Relaxed structures: amorphous Fe56Nb20B13Ga11

A learned potential made each cell by melting and quenching, and DFT then relaxed it at 0 K.

A cell of the glass, with its volume free (13 B, 56 Fe, 11 Ga and 20 Nb atoms), relaxed in r2SCAN:
100
Lattice="10.8118 0 0 0 10.8118 0 0 0 10.8118" pbc="T T T"
B 0.48 0.655 0.048
Fe 4.278 2.351 0.069
Fe 0.221 5.204 0.123
Nb 1.579 2.938 0.314
B 2.023 8.333 0.328
B 8.326 3.182 0.816
Nb 10.673 7.728 0.795
Nb 9.44 10.392 0.841
Ga 4.5 5.147 0.938
Fe 4.748 0.136 1.04
Fe 6.305 3.536 0.992
Nb 8.433 5.612 1.036
B 0.886 9.934 0.983
Fe 6.1 7.078 1.184
Fe 3.882 8.299 1.244
Nb 2.135 6.019 1.31
B 3.115 1.562 1.631
Fe 10.136 3.594 1.718
Fe 2.675 10.237 2.012
B 10.709 5.663 2.105
Fe 8.673 1.685 2.196
B 1.974 8.164 2.179
Nb 0.677 1.146 2.294
Ga 6.976 0.067 2.36
Fe 3.522 3.562 2.399
Nb 8.07 8.454 2.358
Fe 5.473 1.973 2.53
B 9.682 6.892 2.77
Fe 5.352 9.124 2.795
Fe 6.029 5.218 2.863
Fe 0.281 9.188 3.022
Fe 7.865 3.686 3.078
Fe 1.173 4.107 3.118
B 8.061 6.278 3.236
Nb 3.886 6.766 3.3
Fe 0.951 6.863 3.725
Fe 9.651 5.061 3.785
Fe 9.308 10.687 3.841
Nb 3.112 1.602 3.967
Fe 6.446 7.316 3.976
Fe 10.127 2.47 4.096
Fe 2.706 9.087 4.061
Fe 5.091 0.143 4.318
Nb 5.393 3.498 4.649
Fe 7.131 9.577 4.595
Fe 2.906 4.604 4.698
Fe 0.778 0.132 4.809
Nb 7.465 1.412 4.838
Nb 9.243 7.688 4.935
Fe 7.47 5.436 4.988
Fe 4.829 8.646 5.27
Fe 5.194 5.97 5.529
Ga 0.222 4.445 5.57
Fe 1.351 2.283 5.651
Fe 8.576 3.49 5.712
Fe 0.673 8.75 5.679
B 3.302 2.886 5.906
Nb 2.868 7.192 6.048
Fe 8.787 10.116 6.401
Nb 3.112 10.482 6.352
Fe 9.911 1.563 6.462
Ga 5.075 1.714 6.583
Nb 7.034 7.742 6.63
Fe 0.598 6.582 6.742
Fe 6.117 10.364 6.67
Fe 9.204 5.707 6.813
Fe 4.396 4.165 7.019
Fe 2.07 4.493 7.068
Fe 0.523 10.601 7.257
B 0.607 2.833 7.438
Nb 6.934 4.634 7.378
Ga 7.497 1.636 7.715
Fe 1.969 8.723 7.819
Ga 4.752 6.305 7.925
Fe 4.785 8.72 7.974
Fe 9.451 3.338 8.124
Nb 9.805 8.275 8.084
Nb 2.874 2.198 8.203
Fe 7.268 9.734 8.633
B 2.262 10.76 8.605
Ga 9.366 0.165 8.866
Fe 4.899 0.386 8.877
Fe 0.614 1.446 8.974
Fe 5.489 2.891 8.971
Fe 0.626 4.163 8.963
Fe 6.768 7.328 8.984
Fe 9.065 5.854 9.232
Nb 1.462 6.762 9.241
Ga 3.218 4.565 9.454
Fe 7.707 3.497 9.676
Fe 0.783 9.631 9.71
Fe 3.29 9.322 9.82
Ga 6.249 5.292 9.993
Fe 4.023 7.008 10.118
B 9.544 4.006 10.349
Ga 8.307 8.183 10.491
Ga 5.729 9.12 10.498
Fe 2.505 0.609 10.62
Nb 7.028 1.185 10.617
Fe 9.734 2.01 10.614

A cell of the glass, with its volume free (13 B, 56 Fe, 11 Ga and 20 Nb atoms), relaxed in r2SCAN:
100
Lattice="10.7969 0 0 0 10.7969 0 0 0 10.7969" pbc="T T T"
Fe 5.367 4.249 0.102
Fe 2.986 3.762 0.242
Fe 9.979 4.732 0.301
Fe 7.769 3.976 0.51
Nb 3.287 6.619 0.501
B 9.043 0.118 0.67
Nb 6.322 10.216 0.701
Ga 4.848 1.875 0.844
Fe 10.213 8.995 0.83
B 6.742 7.825 1.073
Nb 1.991 1.476 1.368
Fe 0.618 6.876 1.42
Fe 10.305 2.402 1.532
Fe 6.091 5.981 1.643
Nb 8.789 6.644 1.712
Fe 7.827 1.645 1.813
Nb 1.897 9.075 1.94
Fe 4.694 8.178 1.986
Nb 1.315 4.564 2.08
Ga 4.053 10.693 2.278
Ga 6.248 3.627 2.402
Fe 4.044 5.082 2.382
Ga 8.237 9.749 2.484
Nb 10.598 0.122 2.746
B 2.971 7.015 2.747
Fe 3.463 2.568 3.047
Nb 9.195 4.102 3.125
B 10.579 6.026 3.224
Fe 10.257 8.278 3.209
Fe 7.007 7.664 3.26
Fe 5.837 1.412 3.41
Fe 5.914 9.709 3.581
Fe 0.744 2.622 3.743
Fe 2.203 0.503 3.876
Fe 7.112 5.399 3.881
Fe 8.93 1.482 4
Fe 3.443 9.026 4.094
B 1.154 9.46 4.079
Ga 2.635 4.651 4.422
Nb 4.78 6.772 4.354
Fe 4.875 3.773 4.459
Nb 1.431 7.158 4.486
Fe 9.202 6.667 4.611
Fe 7.287 3.04 4.678
Fe 8.211 8.985 4.856
Fe 0.25 4.749 5.001
Fe 4.436 0.35 5.083
Fe 7.115 0.37 5.211
B 9.723 2.996 5.189
B 7.14 7.009 5.373
B 9.239 0.06 5.526
Fe 0.207 1.201 5.502
Fe 10.473 9.175 5.563
Nb 2.682 2.313 5.844
Ga 5.984 5.068 6.033
Fe 6.028 8.842 5.995
Fe 1.935 10.137 5.982
B 10.558 6.422 6.205
Nb 8.685 4.75 6.257
Ga 3.314 7.971 6.329
Nb 5.599 2.35 6.485
Fe 3.546 5.357 6.579
B 1.411 5.921 6.624
Fe 0.051 3.122 7.029
Nb 8.485 1.825 7.083
Fe 8.341 9.895 7.085
Nb 8.63 7.386 7.262
Fe 0.728 7.936 7.329
Fe 3.735 0.386 7.389
Fe 10.595 0.027 7.477
Fe 6.174 0.111 7.473
Fe 6.014 6.928 7.504
Fe 1.593 1.49 8.024
Ga 2.089 4.132 8.108
Fe 10.72 5.42 8.099
Ga 4.459 8.822 8.274
Nb 6.632 4.135 8.367
Fe 2.525 6.769 8.371
Fe 2.086 9.68 8.367
B 10.281 1.808 8.664
Fe 6.86 8.926 8.707
Nb 4.141 2.561 8.917
Fe 9.15 3.851 8.936
Fe 10.026 8.994 8.875
Ga 4.485 5.561 9.073
Fe 8.512 10.766 9.332
Fe 4.969 0.009 9.526
B 2.879 0.522 9.481
Nb 6.763 1.884 9.744
Fe 0.619 3.178 9.93
Nb 7.395 6.225 9.922
Fe 9.93 6.888 9.938
B 2.2 1.981 9.983
Ga 1.283 8.154 10.111
Fe 1.293 5.52 10.207
Nb 0.477 0.235 10.285
Fe 5.372 7.852 10.31
Fe 9.138 2.025 10.423
Fe 3.411 9.489 10.635
Fe 8.184 8.639 10.657

A cell of the glass, with its volume free (13 B, 56 Fe, 11 Ga and 20 Nb atoms), relaxed in r2SCAN:
100
Lattice="10.7995 0 0 0 10.7995 0 0 0 10.7995" pbc="T T T"
Fe 1.8 3.519 0.185
Fe 2.951 7.969 0.378
Ga 7.196 9.951 0.361
Nb 9.87 9.063 0.5
Fe 1.341 10.254 0.536
Fe 3.373 1.285 0.667
Nb 10.449 4.774 0.808
Fe 0.732 7.154 0.795
Nb 6.986 4.838 0.857
Fe 9.327 0.694 0.962
Fe 8.506 2.895 0.994
Ga 4.556 9.929 1.135
Fe 2.7 5.464 1.152
Nb 8.175 7.222 1.228
Nb 6.14 1.818 1.277
Ga 0.992 1.705 1.561
Nb 5.152 7.08 1.601
Fe 4.96 4.521 2.327
B 2.724 7.089 2.425
Fe 3.195 2.877 2.524
Fe 1.271 8.71 2.547
Fe 2.648 0.146 2.613
B 8.112 1.445 2.611
Fe 8.184 10.148 2.649
B 4.514 1.208 2.735
Fe 9.846 2.558 2.866
Fe 0.967 3.968 2.854
Fe 3.702 8.732 3.069
Fe 7.271 3.359 3.164
Fe 9.203 4.995 3.165
Ga 0.529 6.382 3.185
Nb 10.545 10.593 3.233
Fe 9.411 7.98 3.27
Fe 2.892 5.229 3.423
B 5.22 2.701 3.468
Fe 6.995 5.989 3.506
B 4.655 10.45 3.52
Nb 6.448 8.726 3.634
Fe 6.401 0.749 3.826
Fe 1.235 1.693 4.1
B 5.81 4.475 4.215
Fe 4.709 6.492 4.19
B 2.316 3.415 4.456
Fe 2.379 7.466 4.578
Ga 2.053 9.981 4.741
Nb 3.726 1.405 4.938
Nb 8.584 1.576 4.993
Ga 10.64 3.49 5.085
Fe 0.149 8.385 5.145
Fe 8.769 9.771 5.074
Fe 4.088 4.061 5.256
Fe 4.45 9.283 5.31
Fe 6.183 2.756 5.368
Ga 8.237 4.361 5.427
Fe 10.482 5.962 5.47
Nb 8.246 7.119 5.514
Fe 2.029 5.348 5.611
B 5.932 7.421 5.566
Fe 5.97 5.174 6.313
Nb 0.352 0.349 6.411
Fe 3.915 7.045 6.371
Fe 6.92 9.135 6.39
Fe 5.953 0.53 6.496
Nb 1.877 2.987 6.756
Fe 2.136 8.854 6.961
Fe 3.112 0.314 7.21
Fe 8.403 0.338 7.212
Fe 7.335 3.257 7.455
Ga 0.975 6.689 7.483
Nb 9.699 8.688 7.53
Nb 9.814 2.453 7.596
Nb 4.624 2.676 7.601
Fe 9.057 5.574 7.591
Ga 4.691 9.416 7.741
Fe 3.676 5.156 7.809
Nb 5.991 7.091 7.999
B 6.705 1.391 8.184
B 1.366 10.174 8.278
B 5.63 4.598 8.507
Fe 3.324 7.495 8.685
Fe 7.057 9.904 8.657
B 2.626 3.712 8.841
Ga 0.423 4.223 8.881
Ga 10.246 0.052 9.139
Nb 1.902 1.541 9.174
Fe 7.322 5.486 9.208
Fe 8.095 7.884 9.405
Fe 1.027 8.334 9.456
Nb 5.084 0.595 9.64
Fe 8.871 3.906 9.591
Fe 10.095 6.506 9.601
Fe 3.001 9.803 9.562
Fe 8.114 1.269 9.695
Fe 6.567 2.994 9.678
Fe 2.077 5.75 9.735
Fe 5.328 8.562 10.038
Fe 4.61 6.004 10.116
Fe 10.41 2.254 10.367
B 6.481 6.896 10.448
Nb 4.23 3.563 10.492

A cell of the glass, with its volume free (13 B, 56 Fe, 11 Ga and 20 Nb atoms), relaxed in r2SCAN:
100
Lattice="10.7947 0 0 0 10.7947 0 0 0 10.7947" pbc="T T T"
Ga 10.042 0.568 0.091
B 4.836 6.128 0.097
Ga 3.579 2.455 0.337
Nb 8.418 4.566 0.323
Fe 4.799 0.069 0.382
B 6.587 6.172 0.442
Nb 0.776 9.187 0.628
Fe 10.767 2.789 0.678
Fe 9.871 7.077 0.767
B 2.846 10.235 0.82
Fe 5.573 4.275 0.925
Fe 3.099 5.129 1.012
Fe 3.355 7.971 0.985
Fe 8.358 2.082 1.076
Fe 1.654 1.057 1.322
Fe 5.977 1.871 1.348
Fe 0.487 5.052 1.298
Fe 7.607 10.56 1.632
Fe 7.56 7.986 1.736
Fe 5.245 6.756 1.966
B 9.408 9.019 1.966
Fe 1.4 7.08 2.188
Fe 7.445 5.708 2.272
Fe 3.776 1.05 2.433
B 3.746 3.475 2.366
Ga 5.371 9.316 2.411
Fe 1.59 3.179 2.588
Nb 10.442 0.656 2.725
Fe 7.183 3.395 2.729
Ga 9.675 3.708 2.819
Nb 2.426 9.625 3.077
Nb 9.501 6.703 3.302
B 1.937 1.197 3.391
B 0.639 5.196 3.407
Fe 2.709 5.216 3.366
Fe 10.73 9.055 3.512
Nb 5.205 4.78 3.63
Fe 3.845 7.48 3.661
Fe 8.323 1.624 3.759
Ga 5.588 1.749 3.827
Fe 6.582 7.306 3.988
Nb 8.215 9.43 3.984
Fe 3.216 2.624 4.327
Fe 7.884 4.839 4.514
Nb 1.162 7.126 4.715
Ga 0.741 2.167 5.045
B 1.1 9.632 5.025
Nb 4.902 9.7 5.126
Fe 9.899 0.267 5.186
Fe 2.776 0.359 5.187
Fe 1.717 4.429 5.385
Ga 10.102 4.921 5.377
Ga 7.14 0.582 5.564
Fe 6.557 3.245 5.576
Fe 3.529 6.37 5.725
Fe 8.567 6.877 5.822
Fe 4.089 4.122 5.885
Fe 2.775 8.631 5.994
Fe 9.01 2.562 6.057
Nb 6.105 5.956 6.182
Fe 7.145 8.693 6.257
Fe 4.921 1.615 6.35
Nb 10.165 8.75 6.479
Fe 1.271 10.476 6.852
Fe 8.718 0.132 7.338
Nb 2.662 2.355 7.312
Fe 0.313 3.789 7.337
Nb 0.552 6.346 7.306
Ga 0.02 1.426 7.491
B 2.93 6.928 7.537
Fe 6.197 10.531 7.601
Ga 3.651 10.562 7.59
Fe 7.185 2.03 7.697
Nb 8.173 4.682 7.686
B 4.334 5.761 7.747
Fe 5.39 3.715 7.785
Fe 2.521 4.794 7.804
B 7.339 6.98 7.823
Nb 5.035 8.102 7.783
B 9.106 6.899 7.93
Fe 8.06 8.876 8.437
Nb 1.77 8.643 8.485
Fe 10.326 10.179 8.885
Fe 4.864 1.553 9.061
Fe 6.018 5.768 9.146
Nb 9.379 2.616 9.226
Fe 10.309 7.859 9.298
B 5.216 10.157 9.282
Fe 10.216 5.361 9.413
Fe 3.581 6.807 9.515
Nb 1.823 0.699 9.611
Fe 4.036 4.384 9.652
Fe 6.631 3.117 9.834
Ga 1.467 3.793 9.815
Nb 7.312 0.406 9.904
Fe 8.114 6.813 9.867
Fe 3.486 9.332 9.927
Fe 1.368 6.581 10.396
Nb 6.001 8.345 10.521
Fe 8.804 9.163 10.75
